Relaxed point defects in HgZn3Se4 (Pmn21)

Each is one defect in a periodic cell, named by the atoms that it adds and removes. Nearby atoms may have rearranged, and its site needn't be the most stable one. Unless it was free, the lattice is the bulk crystal's, which may come from another functional.

N in place of one Se atom (Hg6NSe23Zn18, charge -1), relaxed in r2SCAN+rVV10:
48
Lattice="0 7.0309 -6.6899 8.1273 0 -6.6899 -8.1273 -7.0309 -6.6899" pbc="T T T"
Se 0.01 1.146 -17.405
Zn 0.015 -1.198 -16.733
Zn 2.044 2.395 -16.738
Se 0.06 -1.361 -14.283
Se 2.099 2.458 -14.293
Se -4.044 -1.129 -14.056
Hg -0.006 -5.863 -13.369
Zn -1.99 -2.35 -13.36
Zn 2.127 -2.343 -13.353
Zn -4.026 1.255 -13.384
Zn 4.05 1.254 -13.431
Zn 6.042 4.652 -13.414
Hg 0.006 1.126 -13.3
Se -4.043 -5.674 -10.962
Se -6.185 -2.384 -10.957
Se 4.056 1.374 -10.963
Se 1.877 4.645 -11.043
Se 6.212 4.66 -10.958
Se -1.837 -2.353 -10.895
Se 1.885 -2.356 -10.893
Se -4.038 1.363 -10.934
Se 0.002 1.049 -10.644
Zn -6.121 -4.674 -10.099
Hg 4.121 -1.155 -10.062
Zn -1.977 2.408 -10.071
Zn 1.991 2.393 -10.065
Zn 6.122 2.368 -10.097
Zn -2.016 -4.633 -10.041
Hg -4.031 -1.146 -9.977
Hg 4.01 5.872 -10.048
Zn 0.03 -1.265 -9.574
Se -5.964 -4.617 -7.625
Se -2.09 -4.575 -7.589
N 0.026 -1.422 -7.621
Se 2.07 2.347 -7.606
Se -2.093 2.368 -7.608
Se 5.972 2.416 -7.621
Se -0.016 5.687 -7.594
Se 3.978 -1.162 -7.395
Se -3.94 -1.131 -7.334
Zn -1.614 -2.204 -6.888
Zn 1.676 -2.197 -6.893
Hg -0.059 0.679 -6.886
Zn 4.044 1.201 -6.745
Zn 2.038 4.629 -6.729
Se -1.861 -2.376 -4.361
Se -0.004 1.13 -4.134
Zn 0.004 -1.186 -3.348

N in place of one Se atom (Hg6NSe23Zn18, charge +1), loosely relaxed in r2SCAN+rVV10:
48
Lattice="0 7.0309 -6.6899 8.1273 0 -6.6899 -8.1273 -7.0309 -6.6899" pbc="T T T"
Se 0.067 0.919 -17.475
Zn 0.08 -1.4 -16.792
Se 2.111 2.482 -14.462
Se 0.034 -1.264 -14.358
Se -3.967 -1.151 -13.971
Zn -1.899 -2.418 -13.51
Hg -0.036 -5.971 -13.432
Zn -4.082 1.211 -13.372
Zn 3.968 1.214 -13.442
Hg -0.007 1.267 -13.438
Zn 6.109 4.607 -13.438
Zn 1.642 -2.473 -12.985
Se -1.09 -2.718 -11.157
N 0.914 -2.657 -11.12
Se -6.047 -2.451 -10.964
Se 4.005 1.399 -10.987
Se 6.222 4.595 -10.996
Se 2.023 4.68 -10.954
Se -4.012 -5.64 -10.917
Se -4.21 1.595 -10.945
Se 0.016 1.174 -10.777
Zn 1.674 -4.304 -10.255
Zn -1.866 -4.834 -10.1
Zn -2.046 2.378 -10.06
Zn 6.101 2.352 -10.101
Zn -6.061 -4.663 -9.952
Zn 0.415 -1.077 -10.002
Zn 1.985 2.44 -10.029
Hg 4.499 -0.896 -9.898
Hg 4.179 5.945 -9.948
Hg -4.609 -0.645 -9.679
Se -2.195 -4.613 -7.67
Se 5.964 2.344 -7.664
Se 0.025 -1.287 -7.626
Se -2.189 2.334 -7.63
Se 2.159 2.377 -7.604
Se 0.037 5.591 -7.641
Se -6.019 -4.599 -7.519
Se 4.071 -1.145 -7.358
Se -4.272 -1.201 -7.148
Zn -2.077 -2.319 -6.864
Zn 2.01 -2.38 -6.704
Zn 4.071 1.212 -6.663
Zn 2.117 4.651 -6.738
Hg -0.009 1.203 -6.631
Se -1.862 -2.403 -4.371
Se 0.036 1.139 -3.999
Zn 0.066 -1.224 -3.391

N in place of one Se atom (Hg6NSe23Zn18, atomic moments summing to 0.7 μB), loosely relaxed in r2SCAN+rVV10:
48
Lattice="0 7.0309 -6.6899 8.1273 0 -6.6899 -8.1273 -7.0309 -6.6899" pbc="T T T"
N 0.008 1.142 -17.071
Zn 0.023 -0.779 -16.805
Zn 1.672 2.15 -16.832
Se 2.103 2.367 -14.368
Se 0.03 -1.274 -14.346
Se -4.022 -1.135 -14.076
Hg 0.004 -5.861 -13.905
Zn -1.959 -2.304 -13.39
Zn 2.029 -2.316 -13.407
Zn -3.979 1.193 -13.357
Zn 4.022 1.198 -13.418
Zn 6.072 4.689 -13.371
Hg -0.002 1.184 -13.254
Se -1.848 -2.508 -10.957
Se 1.883 -2.508 -10.966
Se 4.062 1.349 -10.958
Se 1.934 4.622 -10.981
Se -3.953 -5.638 -10.936
Se -6.258 -2.297 -10.929
Se -4.158 1.342 -10.925
Se 6.293 4.753 -10.942
Se -0.038 1.134 -10.639
Zn -1.651 -4.885 -10.151
Zn -6.031 -4.588 -10.091
Hg -3.988 -1.193 -10.09
Zn 0.013 -1.235 -10.06
Hg 4.019 -1.188 -10.072
Zn 6.107 2.444 -10.119
Hg 4.064 5.915 -10.06
Zn -2.106 2.381 -10.045
Zn 2.021 2.37 -10.042
Se -2.102 -4.662 -7.678
Se -5.892 -4.61 -7.613
Se 0.01 -1.34 -7.604
Se -2.182 2.421 -7.591
Se 2.148 2.412 -7.59
Se 5.919 2.451 -7.631
Se 0.031 5.637 -7.611
Se -4.049 -1.15 -7.402
Se 4.061 -1.136 -7.401
Zn -2.028 -2.396 -6.761
Zn 2.047 -2.401 -6.756
Hg -0.032 1.159 -6.699
Zn 4.045 1.191 -6.669
Zn 2.114 4.678 -6.659
Se -1.92 -2.403 -4.298
Se 0.034 1.164 -4.022
Zn 0.003 -1.217 -3.402
